Relaxed structures from a DFT study of F on S's site in Ge4Se3S (P-1)

They can include metastable forms and reference structures, such as a clean host or a free molecule. Learned potentials proposed many of the starting structures, and made any amorphous part.

A periodic cell (FGe32S7Se24, charge +1), relaxed in r2SCAN+rVV10:
64
Lattice="-11.7588 0.0165 -0.0215 3.5389 -2.9523 -10.8487 -3.7098 -11.5476 0.0072" pbc="T T T"
Ge -5.898 -13.431 -9.569
Ge -1.005 -7.63 -9.561
Ge -11.76 -13.425 -9.539
Ge -3.432 -10.637 -9.484
Ge -6.935 -7.655 -9.482
Ge -9.286 -10.587 -9.444
Ge -4.53 -4.787 -9.416
Ge 1.341 -4.786 -9.436
Se -8.399 -13.82 -9.255
Se -2.51 -13.804 -9.237
Se -5.961 -10.896 -9.243
Se -0.056 -10.912 -9.222
Se -3.511 -8.072 -9.222
Se -9.409 -8.047 -9.233
Se -7.047 -5.129 -9.241
Se -1.176 -5.116 -9.207
S -8.859 -10.935 -7.063
S -2.995 -10.897 -7.112
Se -0.642 -7.986 -7.052
S -9.953 -5.126 -7.082
Se -1.763 -2.193 -7.062
Se -6.543 -7.982 -6.988
S -4.105 -5.098 -7.032
Se -7.642 -2.222 -7.029
Ge -2.953 -13.308 -6.752
Ge -7.577 -4.755 -6.771
Ge -8.826 -13.348 -6.729
Ge -6.467 -10.563 -6.735
Ge -0.606 -10.527 -6.75
Ge -9.895 -7.534 -6.727
Ge -1.701 -4.724 -6.717
Ge -4.079 -7.467 -6.54
Ge -12.849 -12.642 -4.187
Ge -10.245 -9.788 -4.185
Ge -7.865 -6.972 -4.218
Ge -5.418 -4.008 -4.166
Ge -3.144 -1.172 -4.167
Ge -4.354 -9.712 -4.127
Ge -1.983 -6.924 -4.118
Ge 0.318 -3.839 -4.133
Se -10.277 -12.341 -3.855
Se -4.341 -12.258 -3.853
Se -5.326 -6.554 -3.897
Se -11.226 -6.399 -3.874
F -9.51 -3.091 -3.92
S -7.849 -9.376 -3.832
S -1.964 -9.353 -3.804
S -3.026 -3.602 -3.825
Se -10.761 -9.357 -1.698
Se -8.301 -6.525 -1.665
Se -11.78 -3.55 -1.666
Se -9.471 -0.721 -1.692
Se -3.597 -0.697 -1.678
Se -4.878 -9.38 -1.645
Se -2.428 -6.467 -1.632
Se -5.87 -3.64 -1.632
Ge -13.268 -9.72 -1.449
Ge -7.418 -9.702 -1.442
Ge -4.929 -6.859 -1.357
Ge -10.812 -6.825 -1.372
Ge -2.567 -3.927 -1.421
Ge -6.085 -1.111 -1.361
Ge -0.211 -1.042 -1.341
Ge -8.154 -4.224 -0.64

A periodic cell (FGe32S7Se24, charge -1), relaxed in r2SCAN+rVV10:
64
Lattice="-11.7588 0.0165 -0.0215 3.5389 -2.9523 -10.8487 -3.7098 -11.5476 0.0072" pbc="T T T"
Ge -5.856 -13.396 -9.565
Ge -11.679 -13.426 -9.478
Ge -3.438 -10.493 -9.499
Ge -6.949 -7.664 -9.545
Ge -1.07 -7.609 -9.509
Ge -4.515 -4.779 -9.473
Ge -9.289 -10.564 -9.44
Ge 1.362 -4.813 -9.381
Se -8.357 -13.793 -9.26
Se -7.046 -5.125 -9.267
Se -2.437 -13.806 -9.202
Se -5.946 -10.866 -9.236
Se -0.03 -10.922 -9.151
Se -9.437 -8.037 -9.214
Se -3.578 -7.985 -9.204
Se -1.151 -5.098 -9.156
S -8.819 -10.927 -7.059
S -2.986 -10.86 -7.102
S -4.144 -5.074 -7.072
Se -1.764 -2.146 -7.05
Se -6.528 -7.975 -7.033
Se -0.629 -7.994 -6.999
S -9.935 -5.112 -7.037
Se -7.582 -2.234 -6.982
Ge -2.968 -13.221 -6.796
Ge -7.521 -4.781 -6.762
Ge -8.775 -13.347 -6.748
Ge -12.356 -10.531 -6.657
Ge -6.432 -10.526 -6.715
Ge -9.887 -7.528 -6.692
Ge -4.033 -7.486 -6.7
Ge -1.74 -4.67 -6.626
Ge -9.911 -1.727 -4.343
Ge -10.09 -9.864 -4.182
Ge -4.235 -9.689 -4.155
Ge -7.243 -12.621 -4.071
Ge -7.879 -6.945 -4.114
Ge -1.915 -6.873 -4.128
Ge 0.071 -3.756 -4.122
Ge -5.603 -3.928 -4.039
Se -11.183 -6.352 -3.869
Se -9.964 -12.366 -3.82
Se -4.214 -12.215 -3.826
S -7.734 -9.361 -3.805
S -1.875 -9.303 -3.819
Se -5.373 -6.485 -3.842
S -3.247 -3.474 -3.79
F -8.362 -3.886 -3.503
Se -9.362 -0.784 -1.771
Se -10.692 -9.389 -1.713
Se -4.789 -9.329 -1.651
Se -11.965 -3.513 -1.658
Se -8.303 -6.509 -1.615
Se -2.451 -6.379 -1.642
Ge -8.487 -3.934 -1.636
Se -3.443 -0.662 -1.551
Ge -13.19 -9.803 -1.486
Se -5.959 -3.608 -1.518
Ge -7.305 -9.655 -1.422
Ge -10.805 -6.854 -1.396
Ge -4.92 -6.812 -1.355
Ge -2.722 -3.836 -1.416
Ge -5.986 -1.051 -1.304
Ge -0.09 -1.011 -1.283

A periodic cell (FGe32S7Se24, atomic moments summing to 0.6 μB), relaxed in r2SCAN+rVV10:
64
Lattice="-11.7588 0.0165 -0.0215 3.5389 -2.9523 -10.8487 -3.7098 -11.5476 0.0072" pbc="T T T"
Ge -5.88 -13.375 -9.59
Ge -11.687 -13.412 -9.476
Ge -3.454 -10.491 -9.502
Ge -6.93 -7.663 -9.525
Ge -1.067 -7.621 -9.504
Ge -4.494 -4.766 -9.483
Ge -9.289 -10.554 -9.434
Ge 1.382 -4.812 -9.374
Se -8.372 -13.782 -9.264
Se -7.021 -5.118 -9.27
Se -2.446 -13.804 -9.215
Se -5.967 -10.85 -9.246
Se -0.04 -10.9 -9.169
Se -9.427 -8.026 -9.211
Se -3.574 -7.975 -9.214
Se -1.136 -5.101 -9.151
S -8.831 -10.911 -7.055
S -2.996 -10.87 -7.115
S -4.081 -5.078 -7.08
Se -1.753 -2.137 -7.074
Se -6.521 -7.956 -7.019
Se -0.632 -7.994 -6.999
S -9.913 -5.11 -7.034
Se -7.597 -2.214 -6.982
Ge -2.983 -13.236 -6.826
Ge -7.511 -4.76 -6.77
Ge -8.79 -13.33 -6.75
Ge -12.351 -10.516 -6.702
Ge -6.436 -10.517 -6.72
Ge -9.873 -7.534 -6.707
Ge -4.01 -7.499 -6.708
Ge -1.715 -4.668 -6.673
Ge -9.981 -1.729 -4.281
Ge -10.09 -9.86 -4.203
Ge -7.228 -12.619 -4.084
Ge -4.262 -9.68 -4.122
Ge -7.879 -6.953 -4.128
Ge -1.995 -6.896 -4.123
Ge -5.574 -3.946 -4.062
Ge 0.08 -3.869 -4.067
Se -11.239 -6.36 -3.866
Se -9.961 -12.359 -3.834
Se -4.23 -12.212 -3.794
S -7.733 -9.366 -3.811
S -1.902 -9.303 -3.812
Se -5.378 -6.501 -3.841
S -3.197 -3.485 -3.821
F -8.412 -3.885 -3.433
Se -9.353 -0.758 -1.807
Se -10.703 -9.378 -1.724
Se -4.806 -9.329 -1.625
Se -8.298 -6.521 -1.619
Se -2.466 -6.379 -1.634
Ge -8.43 -3.96 -1.563
Se -11.926 -3.534 -1.629
Se -3.448 -0.664 -1.566
Ge -13.198 -9.774 -1.481
Se -5.898 -3.618 -1.54
Ge -7.323 -9.657 -1.423
Ge -10.801 -6.855 -1.362
Ge -2.72 -3.843 -1.439
Ge -4.946 -6.81 -1.341
Ge -5.98 -1.055 -1.322
Ge -0.065 -1.019 -1.254

A periodic cell (FGe32S7Se24, charge +1), relaxed in r2SCAN+rVV10:
64
Lattice="-11.7588 0.0165 -0.0215 3.5389 -2.9523 -10.8487 -3.7098 -11.5476 0.0072" pbc="T T T"
Ge -11.751 -13.418 -9.553
Ge -5.89 -13.426 -9.589
Ge -1.009 -7.64 -9.581
Ge -9.297 -10.584 -9.461
Ge -3.435 -10.65 -9.488
Ge -6.939 -7.656 -9.517
Ge -4.526 -4.765 -9.465
Ge 1.37 -4.777 -9.456
Se -8.384 -13.802 -9.263
Se -5.961 -10.901 -9.255
Se -3.528 -8.067 -9.302
Se -9.416 -8.039 -9.251
Se -2.493 -13.805 -9.235
Se -0.061 -10.907 -9.231
Se -7.035 -5.132 -9.247
Se -1.154 -5.12 -9.247
S -8.855 -10.926 -7.081
S -2.984 -10.903 -7.113
Se -0.662 -7.986 -7.075
S -9.951 -5.111 -7.092
S -4.069 -5.119 -7.073
Se -1.746 -2.204 -7.078
Se -6.534 -7.981 -7.023
Se -7.619 -2.225 -7.044
Ge -9.916 -7.514 -6.752
Ge -7.573 -4.75 -6.776
Ge -1.674 -4.732 -6.783
Ge -8.806 -13.34 -6.741
Ge -2.929 -13.322 -6.733
Ge -6.47 -10.554 -6.748
Ge -0.599 -10.531 -6.748
Ge -4.038 -7.506 -6.683
Ge -10.238 -9.786 -4.195
Ge -7.875 -6.982 -4.249
Ge -5.324 -4.062 -4.212
Ge -9.019 -1.266 -4.16
Ge -3.07 -1.193 -4.164
Ge -4.378 -9.733 -4.133
Ge -2.11 -6.991 -4.12
Ge -0.117 -3.958 -4.145
Se -10.19 -12.31 -3.87
Se -5.343 -6.579 -3.896
Se -11.381 -6.402 -3.898
Se -4.301 -12.261 -3.848
S -7.843 -9.381 -3.844
S -2 -9.377 -3.802
S -2.857 -3.652 -3.8
F -8.95 -3.062 -3.71
Se -10.785 -9.331 -1.714
Se -8.349 -6.508 -1.718
Se -11.737 -3.558 -1.671
Se -5.822 -3.65 -1.702
Se -9.429 -0.679 -1.669
Se -3.541 -0.711 -1.677
Se -4.894 -9.387 -1.643
Se -2.465 -6.493 -1.612
Ge -7.418 -9.717 -1.451
Ge -13.289 -9.707 -1.439
Ge -10.864 -6.808 -1.394
Ge -6.029 -1.118 -1.393
Ge -4.968 -6.863 -1.343
Ge -2.514 -3.962 -1.335
Ge -0.155 -1.04 -1.333
Ge -8.152 -4.185 -0.792

A periodic cell (FGe32S7Se24, charge -1), relaxed in r2SCAN+rVV10:
64
Lattice="-11.7588 0.0165 -0.0215 3.5389 -2.9523 -10.8487 -3.7098 -11.5476 0.0072" pbc="T T T"
Ge -5.89 -13.386 -9.555
Ge -11.707 -13.407 -9.47
Ge -3.465 -10.481 -9.486
Ge -6.967 -7.653 -9.54
Ge -1.085 -7.617 -9.486
Ge -4.524 -4.778 -9.452
Ge -9.327 -10.555 -9.418
Ge 1.352 -4.806 -9.364
Se -8.388 -13.791 -9.243
Se -2.464 -13.793 -9.198
Se -5.975 -10.856 -9.224
Se -9.457 -8.023 -9.201
Se -3.597 -7.97 -9.204
Se -7.056 -5.116 -9.245
Se -1.164 -5.104 -9.151
Se -0.068 -10.909 -9.121
S -3.025 -10.854 -7.089
S -4.142 -5.081 -7.059
S -8.85 -10.912 -7.041
Se -6.542 -7.974 -7.033
Se -0.655 -7.977 -6.977
S -9.955 -5.102 -7.021
Se -7.612 -2.22 -6.972
Se -1.786 -2.149 -7.04
Ge -3 -13.219 -6.79
Ge -8.807 -13.33 -6.729
Ge -6.457 -10.52 -6.703
Ge -9.911 -7.519 -6.675
Ge -4.04 -7.497 -6.701
Ge -7.541 -4.765 -6.739
Ge -12.401 -10.52 -6.617
Ge -1.741 -4.673 -6.623
Ge -9.93 -1.645 -4.324
Ge -10.12 -9.861 -4.171
Ge -7.253 -12.628 -4.056
Ge -4.269 -9.679 -4.143
Ge -7.914 -6.951 -4.111
Ge -1.945 -6.861 -4.122
Ge -5.599 -3.94 -4.074
Ge 0.091 -3.727 -4.103
Se -11.21 -6.345 -3.857
Se -9.984 -12.362 -3.819
Se -4.241 -12.212 -3.811
S -7.762 -9.378 -3.795
S -1.909 -9.293 -3.81
Se -5.405 -6.493 -3.838
S -3.242 -3.479 -3.783
F -8.262 -4.125 -3.717
Ge -8.559 -3.95 -1.873
Se -9.388 -0.752 -1.766
Se -10.721 -9.39 -1.7
Se -4.821 -9.333 -1.638
Se -8.339 -6.504 -1.606
Se -2.476 -6.372 -1.63
Se -6.031 -3.614 -1.558
Se -11.99 -3.508 -1.643
Ge -13.222 -9.783 -1.473
Se -3.479 -0.67 -1.538
Ge -7.341 -9.662 -1.418
Ge -10.838 -6.857 -1.387
Ge -2.748 -3.831 -1.416
Ge -4.949 -6.81 -1.349
Ge -6.032 -1.07 -1.306
Ge -0.114 -1.01 -1.268

A periodic cell (FGe32S7Se24, charge -1), relaxed in r2SCAN+rVV10:
64
Lattice="-11.7588 0.0165 -0.0215 3.5389 -2.9523 -10.8487 -3.7098 -11.5476 0.0072" pbc="T T T"
Ge -11.756 -13.395 -9.501
Ge -5.906 -13.421 -9.541
Ge -3.454 -10.538 -9.45
Ge -6.956 -7.685 -9.546
Ge -1.049 -7.641 -9.482
Ge -9.349 -10.568 -9.402
Ge -4.482 -4.797 -9.441
Ge 1.375 -4.801 -9.391
Se -8.392 -13.82 -9.203
Se -2.503 -13.797 -9.227
Se -5.974 -10.897 -9.214
Se -9.45 -8.032 -9.188
Se -3.571 -8.009 -9.243
Se -7.014 -5.142 -9.25
Se -1.134 -5.118 -9.173
Se -0.092 -10.915 -9.083
S -3.049 -10.881 -7.053
S -4.064 -5.146 -7.061
S -8.87 -10.927 -7.028
Se -6.517 -8.008 -7.038
Se -0.671 -7.961 -6.97
S -9.92 -5.109 -7.045
Se -7.639 -2.253 -7.002
Se -1.759 -2.192 -7.032
Ge -2.969 -13.28 -6.758
Ge -7.517 -4.789 -6.753
Ge -8.84 -13.336 -6.668
Ge -6.481 -10.546 -6.706
Ge -3.994 -7.567 -6.741
Ge -9.924 -7.514 -6.655
Ge -1.673 -4.731 -6.657
Ge -0.692 -10.546 -6.526
Ge -10.275 -9.859 -4.159
Ge -5.422 -3.997 -4.156
Ge -9.394 -1.283 -4.189
Ge -3.133 -1.205 -4.158
Ge -4.331 -9.671 -4.14
Ge -7.918 -7.001 -4.143
Ge -1.934 -6.806 -4.127
Ge 0.464 -3.479 -4.09
Se -10.345 -12.398 -3.861
Se -5.368 -6.556 -3.857
Se -11.197 -6.292 -3.872
Se -4.316 -12.269 -3.791
S -7.864 -9.46 -3.833
S -1.965 -9.261 -3.804
F -8.094 -4.311 -3.846
S -3.01 -3.607 -3.818
Ge -8.455 -3.993 -2.019
Se -10.782 -9.363 -1.687
Se -5.924 -3.657 -1.654
Se -3.578 -0.733 -1.669
Se -9.502 -0.609 -1.706
Se -4.884 -9.373 -1.648
Se -8.319 -6.536 -1.64
Se -2.442 -6.418 -1.612
Se -11.854 -3.494 -1.649
Ge -7.426 -9.735 -1.476
Ge -13.299 -9.637 -1.454
Ge -10.834 -6.819 -1.421
Ge -4.945 -6.83 -1.354
Ge -2.619 -3.883 -1.436
Ge -6.09 -1.131 -1.408
Ge -0.199 -1.007 -1.235

A periodic cell (FGe72S17Se54, charge +1), relaxed in r2SCAN+rVV10:
144
Lattice="7.2487 8.5952 -10.8559 7.1351 8.7137 10.8612 10.3895 -8.62 10.8881" pbc="T T T"
S 5.506 6.411 -7.035
Se 7.819 9.312 -6.964
Ge 7.891 6.762 -6.737
Ge 10.358 9.725 -6.702
Ge 7.62 4.635 -4.122
Ge 10.027 7.55 -4.105
Ge 12.337 10.398 -4.097
Se 10.144 5.006 -3.833
S 12.402 7.968 -3.774
Se 10.601 2.139 -1.617
Se 4.703 2.202 -1.639
Se 7.157 5.008 -1.583
Se 13.033 5.059 -1.602
Se 9.565 7.918 -1.577
Se 11.894 10.848 -1.612
Ge 8.076 1.83 -1.403
Ge 13.949 1.828 -1.404
Ge 2.181 1.861 -1.435
Ge 12.875 7.602 -1.403
Ge 11.763 13.39 -1.425
Ge 4.631 4.738 -1.344
Ge 10.526 4.672 -1.333
Ge 9.384 10.455 -1.332
Ge 7.273 7.349 -0.614
Ge 10.955 6.856 1.34
Ge 6.042 1.041 1.372
Ge 11.935 1.047 1.364
Ge 17.82 1.04 1.412
Ge 8.494 3.819 1.419
Ge 14.382 3.924 1.439
Ge 16.741 6.834 1.384
Ge 15.649 12.601 1.391
Ge 13.301 9.712 1.457
Se 15.302 0.683 1.649
Se 11.853 3.589 1.644
Se 8.411 6.418 1.626
Se 3.535 0.689 1.657
Se 9.422 0.676 1.652
Se 5.967 3.581 1.658
Se 17.744 3.574 1.688
Se 14.232 6.468 1.656
Se 10.771 9.375 1.661
Se 16.638 9.364 1.684
Se 13.136 12.248 1.659
Se 15.561 15.135 1.652
S 4.129 -2.21 3.843
S 10.024 -2.226 3.829
S 3.065 3.555 3.823
S 8.934 3.563 3.792
S 14.8 3.563 3.81
Se 11.253 6.482 3.846
S 7.846 9.347 3.829
S 13.721 9.336 3.83
Se 6.464 0.722 3.874
Se 12.333 0.713 3.866
Se 5.38 6.492 3.885
Se 17.147 6.48 3.886
Se 10.177 12.263 3.871
Se 16.052 12.266 3.899
Ge 8.991 1.134 4.148
Ge 14.856 1.138 4.123
Ge 11.324 3.927 4.13
Ge 13.78 6.91 4.149
Ge 6.517 -1.828 4.173
Ge 12.4 -1.839 4.154
Ge 5.453 3.918 4.154
Ge 17.183 3.932 4.161
Ge 19.673 6.891 4.162
Ge 7.868 6.957 4.195
Ge 10.253 9.711 4.157
Ge 16.103 9.709 4.177
Ge 12.699 12.693 4.151
Ge 18.581 12.672 4.168
Ge 16.768 1.798 6.748
Ge 12.374 10.557 6.741
Ge 6.221 -3.984 6.758
Ge 12.111 -3.967 6.763
Ge 8.691 -1.017 6.753
Ge 14.503 -0.914 6.751
Ge 10.974 1.798 6.776
Ge 19.335 4.709 6.759
Ge 7.58 4.77 6.756
Ge 13.449 4.78 6.764
Ge 15.795 7.548 6.76
Ge 21.654 7.543 6.782
Ge 9.905 7.573 6.767
Ge 18.266 10.507 6.751
Se 8.755 -3.565 7.031
Se 14.655 -3.481 7.044
F 16.442 -0.215 7.049
Se 7.619 2.22 7.021
Se 13.492 2.227 7.042
Se 12.427 8.001 7.024
Se 18.32 7.951 7.036
S 11.083 -0.627 7.088
Se 19.33 2.135 7.058
S 9.968 5.145 7.081
S 15.842 5.115 7.085
S 21.722 5.112 7.093
S 14.763 10.927 7.082
S 20.65 10.896 7.086
Se 8.159 -0.663 9.239
Se 14.086 -0.648 9.239
Se 16.422 2.177 9.241
Se 7.05 5.106 9.236
Se 18.817 5.07 9.248
Se 9.473 8.023 9.246
Se 15.347 7.994 9.244
Se 9.231 -6.446 9.255
Se 11.672 -3.54 9.256
Se 10.539 2.243 9.263
Se 12.925 5.117 9.254
Se 21.233 7.995 9.27
Ge 9.152 -3.907 9.533
Ge 11.546 -1.002 9.458
Ge 8.033 1.872 9.521
Ge 13.912 1.877 9.545
Ge 16.298 4.733 9.455
Ge 10.398 4.789 9.451
Ge 6.963 7.645 9.514
Ge 18.723 7.613 9.54
Ge 12.835 7.65 9.528
Ge 14.269 4.002 12.25
Ge 13.022 -4.712 12.337
Ge 15.36 -1.776 12.295
Ge 11.912 1.096 12.332
Ge 20.177 3.981 12.251
Ge 16.704 6.847 12.319
Ge 22.599 6.849 12.337
Ge 10.84 6.86 12.331
Ge 17.782 1.09 12.362
Se 12.871 -2.155 12.512
Se 11.762 3.635 12.525
Se 17.656 3.614 12.512
Se 14.181 6.533 12.541
Se 20.075 6.515 12.539
Se 15.265 0.752 12.553
S 12.356 0.718 14.703
Se 14.691 3.656 14.752
Ge 14.735 1.107 15.05
Ge 17.215 4.063 15.016
Ge 16.89 1.938 17.628
Se 16.94 -0.626 17.901
S 19.281 2.312 17.947

A periodic cell (FGe72S17Se54, atomic moments summing to 0.6 μB), relaxed in r2SCAN+rVV10:
144
Lattice="7.2487 8.5952 -10.8559 7.1351 8.7137 10.8612 10.3895 -8.62 10.8881" pbc="T T T"
S 5.514 6.41 -7.031
Se 7.811 9.297 -6.946
Ge 7.913 6.747 -6.723
Ge 10.337 9.753 -6.637
Ge 7.573 4.623 -4.1
Ge 13.426 4.619 -4.108
Ge 10.015 7.619 -4.085
Ge 12.303 10.439 -4.085
Se 10.096 5.039 -3.857
Se 9.047 10.758 -3.904
S 12.405 7.999 -3.802
F 6.997 7.631 -3.449
Se 4.704 2.203 -1.662
Se 10.584 2.161 -1.629
Se 7.175 5.006 -1.599
Se 12.995 5.087 -1.623
Ge 7.061 7.577 -1.575
Se 9.579 7.939 -1.592
Se 11.981 10.851 -1.588
Ge 9.423 10.502 -1.458
Ge 8.062 1.822 -1.428
Ge 13.921 1.828 -1.431
Ge 2.19 1.864 -1.432
Ge 10.48 4.703 -1.364
Ge 12.828 7.642 -1.438
Ge 11.809 13.389 -1.435
Ge 4.657 4.729 -1.341
Ge 11.901 1.074 1.308
Ge 10.853 6.848 1.347
Ge 17.865 1.026 1.434
Ge 6.033 1.058 1.351
Ge 8.486 3.921 1.426
Ge 14.336 3.954 1.377
Ge 16.74 6.811 1.378
Ge 13.28 9.708 1.444
Ge 15.649 12.589 1.365
Se 9.411 0.682 1.633
Se 15.331 0.673 1.649
Se 5.958 3.591 1.643
Se 11.816 3.607 1.614
Se 8.343 6.467 1.627
Se 14.218 6.481 1.632
Se 3.533 0.694 1.679
Se 17.737 3.558 1.689
Se 16.642 9.342 1.655
Se 10.76 9.379 1.65
Se 13.136 12.252 1.657
Se 15.566 15.121 1.653
S 4.147 -2.219 3.81
S 10.038 -2.229 3.816
Se 12.31 0.728 3.836
S 3.053 3.573 3.81
S 8.923 3.56 3.8
S 14.77 3.582 3.761
S 7.84 9.345 3.778
S 13.72 9.337 3.815
Se 6.464 0.715 3.853
Se 5.386 6.497 3.855
Se 11.256 6.499 3.854
Se 17.148 6.466 3.88
Se 16.054 12.255 3.87
Ge 14.778 1.221 4.019
Ge 6.528 -1.835 4.139
Ge 12.417 -1.844 4.142
Ge 8.976 1.139 4.126
Ge 5.443 3.939 4.14
Ge 11.309 3.942 4.116
Ge 7.911 6.922 4.119
Ge 13.778 6.916 4.13
Ge 10.218 9.723 4.135
Ge 16.108 9.705 4.146
Ge 17.195 3.918 4.177
Ge 19.682 6.876 4.165
Ge 12.684 12.692 4.154
Ge 15.892 1.075 6.537
Ge 10.949 1.765 6.717
Ge 19.407 4.606 6.725
Ge 7.594 4.776 6.743
Ge 13.511 4.807 6.729
Ge 9.916 7.578 6.739
Ge 15.801 7.569 6.739
Ge 12.398 10.541 6.715
Ge 18.247 10.519 6.743
Ge 12.077 -3.973 6.761
Ge 8.605 -1.007 6.752
Ge 14.173 -0.98 6.81
Se 8.704 -3.558 7.018
Se 14.618 -3.471 7.031
Se 7.642 2.23 6.993
S 15.868 5.141 7.045
Se 12.443 7.991 7.012
Se 18.325 7.969 7.01
S 11.006 -0.63 7.078
Se 13.535 2.228 7.115
S 21.798 5.121 7.087
S 9.986 5.158 7.059
S 14.775 10.9 7.058
S 20.635 10.908 7.068
Se 16.433 2.129 9.082
Se 9.203 -6.434 9.242
Se 8.117 -0.642 9.231
Se 10.579 2.241 9.21
Se 7.09 5.125 9.237
Se 12.947 5.115 9.218
Se 18.833 5.053 9.21
Se 9.492 8.036 9.235
Se 15.374 7.985 9.234
Se 11.622 -3.522 9.251
Se 13.948 -0.666 9.271
Se 21.23 7.997 9.254
Ge 16.318 4.654 9.405
Ge 10.422 4.786 9.421
Ge 9.107 -3.901 9.518
Ge 11.413 -0.986 9.48
Ge 8.049 1.898 9.484
Ge 12.867 7.643 9.521
Ge 18.718 7.583 9.503
Ge 6.985 7.657 9.511
Ge 14.014 1.868 9.691
Ge 15.374 -1.803 12.241
Ge 14.284 3.983 12.229
Ge 20.169 3.979 12.214
Ge 13.011 -4.702 12.323
Ge 11.918 1.074 12.322
Ge 17.811 1.074 12.276
Ge 16.73 6.846 12.299
Ge 10.842 6.875 12.307
Ge 22.617 6.819 12.352
Se 12.861 -2.155 12.515
Se 15.28 0.74 12.5
Se 11.77 3.622 12.5
Se 17.65 3.618 12.481
Se 14.206 6.516 12.51
Se 20.09 6.519 12.519
S 12.362 0.717 14.685
Se 14.691 3.648 14.73
Se 20.55 3.662 14.736
Ge 14.747 1.095 14.999
Ge 17.225 4.049 14.98
Ge 11.337 4.072 14.993
Ge 14.437 -1.069 17.626
Ge 16.877 1.931 17.619
Se 16.962 -0.618 17.897
S 19.267 2.327 17.947

A periodic cell (FGe32S7Se24, charge +1), relaxed in r2SCAN+rVV10:
64
Lattice="-11.7588 0.0165 -0.0215 3.5389 -2.9523 -10.8487 -3.7098 -11.5476 0.0072" pbc="T T T"
Ge -5.902 -13.416 -9.581
Ge -1.071 -7.666 -9.552
Ge -11.764 -13.427 -9.541
Ge -3.462 -10.582 -9.473
Ge -6.955 -7.659 -9.532
Ge -9.325 -10.566 -9.445
Ge -4.528 -4.764 -9.449
Ge 1.367 -4.777 -9.432
Se -5.981 -10.893 -9.254
Se -3.589 -8.022 -9.312
Se -8.392 -13.79 -9.248
Se -2.502 -13.801 -9.246
Se -0.087 -10.922 -9.2
Se -9.445 -8.02 -9.245
Se -7.036 -5.137 -9.207
Se -1.157 -5.138 -9.234
S -8.877 -10.921 -7.073
S -3.01 -10.904 -7.102
S -9.948 -5.116 -7.067
S -4.056 -5.138 -7.07
Se -1.761 -2.202 -7.073
Se -6.54 -7.985 -7.035
Se -0.677 -7.999 -7.048
Se -7.63 -2.219 -7.027
Ge -6.492 -10.539 -6.75
Ge -4.016 -7.555 -6.77
Ge -1.681 -4.725 -6.781
Ge -8.812 -13.334 -6.735
Ge -2.946 -13.328 -6.749
Ge -0.624 -10.538 -6.723
Ge -9.918 -7.526 -6.748
Ge -7.571 -4.734 -6.735
Ge -7.914 -6.955 -4.283
Ge -10.289 -9.751 -4.171
Ge -5.354 -4.052 -4.209
Ge -0.176 -3.985 -4.187
Ge -3.066 -1.171 -4.172
Ge -4.403 -9.73 -4.137
Ge -2.141 -7.013 -4.148
Ge -8.967 -1.432 -4.015
Se -5.389 -6.549 -3.883
Se -11.415 -6.404 -3.907
Se -10.203 -12.281 -3.84
Se -4.297 -12.247 -3.834
S -2.018 -9.393 -3.801
S -7.891 -9.347 -3.839
S -2.857 -3.631 -3.802
F -8.654 -3.211 -3.361
Se -8.399 -6.393 -1.78
Se -10.792 -9.282 -1.693
Se -11.724 -3.56 -1.689
Se -5.819 -3.607 -1.704
Se -3.543 -0.695 -1.678
Se -4.909 -9.359 -1.646
Se -2.488 -6.504 -1.622
Se -9.43 -0.672 -1.613
Ge -7.426 -9.698 -1.458
Ge -13.294 -9.677 -1.443
Ge -10.896 -6.748 -1.396
Ge -6.015 -1.075 -1.359
Ge -5.001 -6.835 -1.336
Ge -2.504 -3.977 -1.335
Ge -0.164 -1.046 -1.319
Ge -8.273 -3.972 -1.197

A periodic cell (FGe32S7Se24, charge +1), relaxed in r2SCAN+rVV10:
64
Lattice="-11.7588 0.0165 -0.0215 3.5389 -2.9523 -10.8487 -3.7098 -11.5476 0.0072" pbc="T T T"
Ge -5.894 -13.398 -9.561
Ge -11.749 -13.417 -9.509
Ge -3.445 -10.577 -9.452
Ge -6.938 -7.677 -9.525
Ge -1.069 -7.662 -9.534
Ge -4.501 -4.77 -9.451
Ge -9.311 -10.58 -9.435
Ge 1.383 -4.782 -9.425
Se -3.58 -8.023 -9.278
Se -8.382 -13.794 -9.235
Se -2.491 -13.803 -9.222
Se -5.967 -10.88 -9.236
Se -0.073 -10.909 -9.182
Se -9.433 -8.033 -9.239
Se -7.017 -5.142 -9.244
Se -1.143 -5.127 -9.227
S -8.877 -10.913 -7.058
S -3.005 -10.9 -7.079
S -9.933 -5.118 -7.072
S -4.053 -5.131 -7.059
Se -1.75 -2.195 -7.052
Se -6.529 -7.984 -7.015
Se -0.671 -7.99 -7.027
Se -7.613 -2.236 -7.007
Ge -3.997 -7.561 -6.754
Ge -7.546 -4.766 -6.776
Ge -1.681 -4.723 -6.779
Ge -8.801 -13.332 -6.731
Ge -2.935 -13.329 -6.729
Ge -6.488 -10.541 -6.734
Ge -0.623 -10.533 -6.709
Ge -9.914 -7.527 -6.747
Ge -7.874 -6.97 -4.287
Ge -10.252 -9.735 -4.158
Ge -5.292 -4.055 -4.22
Ge -0.214 -3.961 -4.189
Ge -4.392 -9.722 -4.117
Ge -2.148 -6.996 -4.126
Ge -3.043 -1.173 -4.143
Ge -8.949 -1.36 -3.966
Se -5.359 -6.556 -3.856
Se -11.43 -6.383 -3.904
Se -10.189 -12.267 -3.817
Se -4.279 -12.245 -3.818
S -7.855 -9.36 -3.823
S -2.008 -9.384 -3.787
S -2.832 -3.637 -3.756
F -8.64 -3.203 -3.295
Se -8.388 -6.37 -1.795
Se -10.784 -9.26 -1.683
Se -5.798 -3.616 -1.714
Se -11.733 -3.543 -1.681
Se -4.899 -9.367 -1.619
Se -2.482 -6.502 -1.596
Se -3.506 -0.682 -1.649
Se -9.416 -0.629 -1.577
Ge -7.414 -9.688 -1.431
Ge -13.285 -9.63 -1.425
Ge -10.884 -6.721 -1.403
Ge -4.992 -6.839 -1.305
Ge -2.492 -3.981 -1.278
Ge -8.282 -3.92 -1.299
Ge -5.975 -1.088 -1.339
Ge -0.158 -1.033 -1.3
